Relaxed point defects in MoNb5C6 (Pmma)

Each is one defect in a periodic cell, named by the atoms that it adds and removes. Nearby atoms may have rearranged, and its site needn't be the most stable one. Unless it was free, the lattice is the bulk crystal's, which may come from another functional.

O in place of one C atom (C47Mo8Nb40O), relaxed in r2SCAN:
96
Lattice="0 6.2493 -5.4127 0 0 -10.8255 -15.6989 0 -21.651" pbc="T T T"
Nb -14.439 4.71 -33.425
C -15.695 0.017 -32.451
C -15.695 3.107 -32.451
C -13.077 4.684 -31.595
Nb -14.318 3.233 -30.75
Nb -11.757 4.688 -29.756
C -13.099 0.005 -28.854
C -13.099 3.119 -28.854
Nb -14.439 4.663 -28.012
Nb -14.312 1.562 -27.858
Mo -11.769 3.132 -27.068
C -13.077 1.562 -26.183
C -10.468 1.562 -26.181
C -13.077 4.69 -26.182
C -10.473 4.694 -26.175
Nb -9.124 3.124 -25.258
Nb -14.318 6.141 -25.338
Nb -9.133 6.24 -25.265
Nb -14.447 0.018 -25.232
Nb -14.447 3.106 -25.232
Nb -11.774 1.562 -24.362
C -7.849 4.692 -24.357
Nb -11.757 4.686 -24.344
Nb -6.566 6.24 -23.45
C -13.089 0.005 -23.438
C -10.456 0.007 -23.437
C -13.089 3.12 -23.438
C -10.456 3.117 -23.437
Nb -9.16 1.562 -22.554
Nb -14.402 1.562 -22.535
Nb -9.152 4.682 -22.548
Mo -11.769 6.242 -21.656
Mo -11.762 0.013 -21.641
C -7.847 0.003 -21.645
Mo -11.762 3.111 -21.641
C -7.847 3.122 -21.645
C -13.088 1.562 -20.755
C -10.464 1.562 -20.76
Nb -6.528 1.562 -20.764
C -10.473 4.68 -20.762
Nb -6.547 4.692 -20.754
Nb -9.133 3.134 -19.852
C -5.244 3.124 -19.867
Nb -3.942 4.688 -18.958
Nb -11.788 1.562 -18.939
C -7.849 1.562 -18.945
C -7.849 4.682 -18.945
C -10.455 0.001 -18.022
C -10.455 3.124 -18.022
Nb -6.566 3.134 -18.037
Nb -9.171 1.562 -17.126
C -5.235 1.562 -17.129
Nb -9.152 4.692 -17.135
C -5.226 4.68 -17.127
C -2.621 4.684 -17.12
C -7.852 0.003 -16.244
Mo -3.937 0.013 -16.249
C -7.852 3.122 -16.244
Mo -3.937 3.111 -16.249
Mo -3.93 6.242 -16.234
Nb -6.539 1.562 -15.335
Nb -6.547 4.682 -15.342
Nb -1.259 4.71 -15.29
C -5.243 0.007 -14.452
C -5.243 3.117 -14.452
C -2.61 3.12 -14.452
Nb -9.124 0 -14.433
C -7.849 1.562 -13.532
Nb -3.925 1.562 -13.528
Nb -3.942 4.686 -13.546
C 0 4.721 -13.532
Nb -1.252 3.106 -12.657
Nb -6.575 0 -12.631
Nb -6.575 3.124 -12.631
Nb -1.381 6.141 -12.552
C -5.231 1.562 -11.709
C -2.622 1.562 -11.706
C -5.226 4.694 -11.715
C -2.621 4.69 -11.707
Mo -3.93 3.132 -10.821
Nb -1.387 1.562 -10.031
Nb -1.259 4.663 -9.877
C -5.244 0.001 -9.041
C -2.6 0.005 -9.035
C -2.6 3.119 -9.035
Nb -3.911 1.562 -8.125
O 0 1.562 -8.119
C 0 4.653 -8.119
Nb -1.381 3.233 -7.139
C -2.611 1.562 -6.308
C -0.004 0.017 -5.438
C -0.004 3.107 -5.438
Nb -1.296 1.562 -4.529
C -2.61 0.005 -3.626
C 0 1.562 -2.706
Nb -1.252 0.018 -1.832
